Relaxed crystal structures

Co2Pt3O8 (R-3m), relaxed in r2SCAN+U:
{"group": "R-3m", "cell": {"a": 6.162, "c": 13.828}, "sites": [["Pt", "9e", 0.5, 0, 0], ["Co", "6c", 0, 0, 0.1107], ["O", "6c", 0, 0, 0.2611], ["O", "18h", 0.1758, 0.8242, 0.0748]]}

KCo5O8 (P21/m), no spin, relaxed in r2SCAN+U:
{"group": "P2_1/m", "cell": {"a": 4.872, "b": 5.6, "c": 10.816, "beta": 91.04}, "sites": [["Co", "2a", 0, 0, 0], ["Co", "4f", 0.6493, 0.0003, 0.2086], ["Co", "2e", 0.1532, 0.25, 0.2154], ["Co", "2e", 0.847, 0.25, 0.7837], ["K", "2e", 0.2014, 0.25, 0.5015], ["O", "4f", 0.2958, -0.0002, 0.1187], ["O", "2e", 0.8461, 0.25, 0.1027], ["O", "2e", 0.1538, 0.25, 0.897], ["O", "4f", -0.0215, 0.0007, 0.3023], ["O", "2e", 0.4976, 0.25, 0.2978], ["O", "2e", 0.5041, 0.25, 0.7022]]}

BiCoO3 (R-3), relaxed in r2SCAN+U:
{"group": "R-3", "cell": {"a": 4.962, "c": 20.799}, "sites": [["Co", "6c", 0, 0, 0.3334], ["Bi", "6c", 0, 0, 0.0983], ["O", "18f", 0.3701, 0.0001, 0.0512]]}

BiCo3O6 (C2/m), no spin, relaxed in r2SCAN+U:
{"group": "C2/m", "cell": {"a": 4.893, "b": 8.468, "c": 5.718, "beta": 106.58}, "sites": [["Bi", "2a", 0, 0, 0], ["Co", "2d", 0, 0.5, 0.5], ["Co", "4h", 0, 0.168, 0.5], ["O", "4i", 0.2238, 0, 0.6826], ["O", "8j", 0.2298, 0.3352, 0.6833]]}

CoGa3O6 (P21/m), relaxed in r2SCAN+U:
{"group": "P2_1/m", "cell": {"a": 12.077, "b": 2.997, "c": 5.758, "beta": 103.67}, "sites": [["Co", "2e", 0.9146, 0.25, 0.3343], ["Ga", "2e", 0.5931, 0.25, 0.6869], ["Ga", "2e", 0.3349, 0.25, 0.7917], ["Ga", "2e", 0.1517, 0.25, 0.188], ["O", "2e", 0.4131, 0.25, 0.106], ["O", "2e", 0.0749, 0.25, 0.8714], ["O", "2e", 0.4211, 0.25, 0.5623], ["O", "2e", 0.0758, 0.25, 0.4413], ["O", "2e", 0.7536, 0.25, 0.255], ["O", "2e", 0.7594, 0.25, 0.7501]]}

CoGa3O6 (P21/m), relaxed in r2SCAN:
{"group": "P2_1/m", "cell": {"a": 11.69, "b": 2.996, "c": 5.763, "beta": 89.93}, "sites": [["Co", "2e", 0.9155, 0.25, 0.8748], ["Ga", "2e", 0.5936, 0.25, 0.3595], ["Ga", "2e", 0.3346, 0.25, 0.126], ["Ga", "2e", 0.1498, 0.25, 0.612], ["O", "2e", 0.4129, 0.25, 0.8507], ["O", "2e", 0.0711, 0.25, 0.3346], ["O", "2e", 0.4208, 0.25, 0.3986], ["O", "2e", 0.0766, 0.25, 0.9066], ["O", "2e", 0.7542, 0.25, 0.8667], ["O", "2e", 0.7606, 0.25, 0.3765]]}

Co2Ga4O9 (C2/m), relaxed in r2SCAN:
{"group": "C2/m", "cell": {"a": 34.984, "b": 2.983, "c": 5.748, "beta": 94.61}, "sites": [["Co", "4i", 0.3899, 0, 0.4434], ["Co", "4i", 0.9468, 0, 0.7217], ["Ga", "4i", 0.2814, 0, 0.8748], ["Ga", "4i", 0.8058, 0, 0.4011], ["Ga", "4i", 0.8677, 0, 0.9456], ["Ga", "4i", 0.4692, 0, 0.2207], ["O", "4i", 0.7793, 0, 0.6628], ["O", "4i", 0.7766, 0, 0.1146], ["O", "4i", 0.3358, 0, 0.409], ["O", "4i", 0.3375, 0, 0.919], ["O", "4i", 0.8943, 0, 0.2357], ["O", "4i", 0.8927, 0, 0.6646], ["O", "4i", 0.4427, 0, 0.9297], ["O", "4i", 0.4439, 0, 0.5011], ["O", "4i", 0.0011, 0, 0.7511]]}

Co2Ga4O9 (C2/m), relaxed in r2SCAN+U:
{"group": "C2/m", "cell": {"a": 35.018, "b": 2.985, "c": 5.751, "beta": 94.63}, "sites": [["Co", "4i", 0.3898, 0, 0.4435], ["Co", "4i", 0.9468, 0, 0.7218], ["Ga", "4i", 0.2814, 0, 0.8747], ["Ga", "4i", 0.8057, 0, 0.4013], ["Ga", "4i", 0.8675, 0, 0.9454], ["Ga", "4i", 0.4692, 0, 0.2212], ["O", "4i", 0.7792, 0, 0.6628], ["O", "4i", 0.7766, 0, 0.1146], ["O", "4i", 0.3356, 0, 0.4095], ["O", "4i", 0.3373, 0, 0.919], ["O", "4i", 0.894, 0, 0.235], ["O", "4i", 0.8926, 0, 0.6655], ["O", "4i", 0.4429, 0, 0.9306], ["O", "4i", 0.4439, 0, 0.5003], ["O", "4i", 0.0011, 0, 0.7506]]}

Co2Ga4O9 (P-3c1), relaxed in r2SCAN+U:
{"group": "P-3c1", "cell": {"a": 4.923, "c": 13.252}, "sites": [["Co", "4d", "1/3", "2/3", 0.0099], ["Ga", "4d", "1/3", "2/3", 0.3097], ["Ga", "4c", 0, 0, 0.3592], ["O", "6f", 0.3008, 0, 0.25], ["O", "12g", 0.9745, 0.3419, 0.5807]]}

Co2Ga4O9 (C2/m), relaxed in r2SCAN+U:
{"group": "C2/m", "cell": {"a": 11.996, "b": 8.964, "c": 5.748, "beta": 103.77}, "sites": [["Ga", "4i", 0.0892, 0, 0.8047], ["Ga", "8j", 0.0937, 0.3293, 0.8033], ["Ga", "4i", 0.3425, 0, 0.6859], ["Co", "8j", 0.3374, 0.335, 0.6682], ["O", "4i", 0.171, 0, 0.1221], ["O", "8j", 0.1697, 0.3279, 0.119], ["O", "4i", 0.1712, 0, 0.5587], ["O", "8j", 0.1741, 0.3301, 0.5612], ["O", "4i", 0.4927, 0, 0.2511], ["O", "8j", 0.4996, 0.3335, 0.2532]]}
